Relaxed crystal structures

MgBe2 (P6/mmm), relaxed in r2SCAN:
{"group": "P6/mmm", "cell": {"a": 3.951, "c": 2.802}, "sites": [["Mg", "1a", 0, 0, 0], ["Be", "2d", "1/3", "2/3", 0.5]]}

NiBe2 (Fddd), relaxed in r2SCAN:
{"group": "Fddd", "origin": 2, "cell": {"a": 4.065, "b": 6.678, "c": 7.505}, "sites": [["Ni", "8a", 0.125, 0.125, 0.125], ["Be", "16f", 0.125, 0.4573, 0.125]]}

CuBe2 (Fddd), relaxed in r2SCAN:
{"group": "Fddd", "origin": 2, "cell": {"a": 4.19, "b": 6.758, "c": 7.719}, "sites": [["Cu", "8a", 0.125, 0.125, 0.125], ["Be", "16f", 0.125, 0.4611, 0.125]]}

CoBe2 (Cmcm), relaxed in r2SCAN:
{"group": "Cmcm", "cell": {"a": 2.598, "b": 10.877, "c": 3.507}, "sites": [["Co", "4c", 0, 0.0943, 0.25], ["Be", "4c", 0, 0.4283, 0.25], ["Be", "4c", 0, 0.7605, 0.25]]}

CoBe2 (I4/mmm), relaxed in r2SCAN:
{"group": "I4/mmm", "cell": {"a": 2.611, "c": 7.303}, "sites": [["Co", "2a", 0, 0, 0], ["Be", "4e", 0, 0, 0.3366]]}
